Relaxed crystal structures

RbBr (Fm-3m), relaxed in r2SCAN:
{"group": "Fm-3m", "cell": {"a": 6.926}, "sites": [["Rb", "4a", 0, 0, 0], ["Br", "4b", 0.5, 0.5, 0.5]]}
